Relaxed structures: Ir(001) on TiO2(100) (rutile structure)

The metal film is strained to fit the substrate, and the learned potential PET-MAD placed it. DFT then relaxed the substrate's upper half and the film's two nearest planes, with the rest of the film rigid.

The substrate's slab alone (48 O and 24 Ti atoms), relaxed in r2SCAN+rVV10:
72
Lattice="0 -8.8555 0 9.1667 -2.9518 0 0 0 27.2564" pbc="T T F"
O 1.616 -8.855 5.5
O 6.199 -8.855 5.5
O 1.616 -5.904 5.5
O 6.199 -5.904 5.5
O 1.616 -2.952 5.5
O 6.199 -2.952 5.5
Ti 6.697 -10.331 6.474
Ti 2.113 -7.379 6.474
Ti 6.697 -7.379 6.474
Ti 2.113 -4.427 6.474
Ti 6.697 -4.427 6.474
Ti 2.113 -1.476 6.474
O 3.303 -8.856 7.274
O 7.886 -8.856 7.274
O 3.303 -5.904 7.274
O 7.886 -5.904 7.274
O 3.303 -2.952 7.274
O 7.886 -2.952 7.274
O 5.506 -10.331 7.854
O 0.923 -7.38 7.854
O 5.506 -7.38 7.854
O 0.923 -4.428 7.854
O 5.506 -4.428 7.854
O 0.923 -1.476 7.854
Ti 4.449 -8.855 8.718
Ti 9.033 -8.855 8.718
Ti 4.449 -5.903 8.718
Ti 9.033 -5.903 8.718
Ti 4.449 -2.951 8.718
Ti 9.033 -2.951 8.718
O 8.27 -10.331 9.639
O 3.686 -7.38 9.639
O 8.27 -7.38 9.639
O 3.686 -4.428 9.639
O 8.27 -4.428 9.639
O 3.686 -1.476 9.639
O 1.385 -8.856 10.172
O 5.969 -8.856 10.172
O 1.385 -5.904 10.172
O 5.969 -5.904 10.172
O 1.385 -2.952 10.172
O 5.969 -2.952 10.172
Ti 6.746 -10.332 11.079
Ti 2.163 -7.38 11.079
Ti 6.746 -7.38 11.079
Ti 2.163 -4.428 11.079
Ti 6.746 -4.428 11.079
Ti 2.163 -1.476 11.079
O 3.23 -8.855 11.932
O 7.813 -8.855 11.932
O 3.23 -5.904 11.932
O 7.813 -5.904 11.932
O 3.23 -2.952 11.932
O 7.813 -2.952 11.932
O 5.61 -10.331 12.531
O 1.026 -7.38 12.531
O 5.61 -7.38 12.531
O 1.026 -4.428 12.531
O 5.61 -4.428 12.531
O 1.026 -1.476 12.531
Ti 4.413 -8.856 13.32
Ti 8.996 -8.856 13.32
Ti 4.413 -5.904 13.32
Ti 8.996 -5.904 13.32
Ti 4.413 -2.952 13.32
Ti 8.996 -2.952 13.32
O 8.492 -10.331 14.29
O 3.909 -7.38 14.29
O 8.492 -7.38 14.29
O 3.909 -4.428 14.29
O 8.492 -4.428 14.29
O 3.909 -1.476 14.29

The strained film alone (44 Ir atoms), relaxed in r2SCAN+rVV10:
44
Lattice="0 -8.8555 0 9.1667 -2.9518 0 0 0 27.2564" pbc="T T F"
Ir 8.638 -11.487 16.637
Ir 5.305 -9.608 16.637
Ir 7.805 -8.803 16.637
Ir 1.972 -7.73 16.637
Ir 4.471 -6.925 16.637
Ir 6.972 -6.12 16.637
Ir 1.138 -5.046 16.637
Ir 3.638 -4.241 16.637
Ir 6.138 -3.436 16.637
Ir 0.305 -2.363 16.637
Ir 2.805 -1.558 16.637
Ir 6.973 -10.548 18.454
Ir 3.639 -8.669 18.454
Ir 6.139 -7.864 18.454
Ir 8.639 -7.059 18.454
Ir 0.306 -6.791 18.454
Ir 2.806 -5.986 18.454
Ir 5.306 -5.181 18.454
Ir 7.806 -4.376 18.454
Ir 1.972 -3.302 18.454
Ir 4.473 -2.497 18.454
Ir 1.139 -0.619 18.454
Ir 8.639 -11.486 20.386
Ir 5.306 -9.607 20.386
Ir 7.806 -8.802 20.386
Ir 1.973 -7.729 20.386
Ir 4.473 -6.924 20.386
Ir 6.973 -6.119 20.386
Ir 1.139 -5.045 20.386
Ir 3.639 -4.24 20.386
Ir 6.139 -3.435 20.386
Ir 0.306 -2.362 20.386
Ir 2.806 -1.557 20.386
Ir 6.973 -10.546 22.304
Ir 3.639 -8.668 22.304
Ir 6.139 -7.863 22.304
Ir 8.639 -7.058 22.304
Ir 0.306 -6.79 22.304
Ir 2.806 -5.985 22.304
Ir 5.306 -5.18 22.304
Ir 7.806 -4.375 22.304
Ir 1.973 -3.301 22.304
Ir 4.473 -2.496 22.304
Ir 1.139 -0.618 22.304
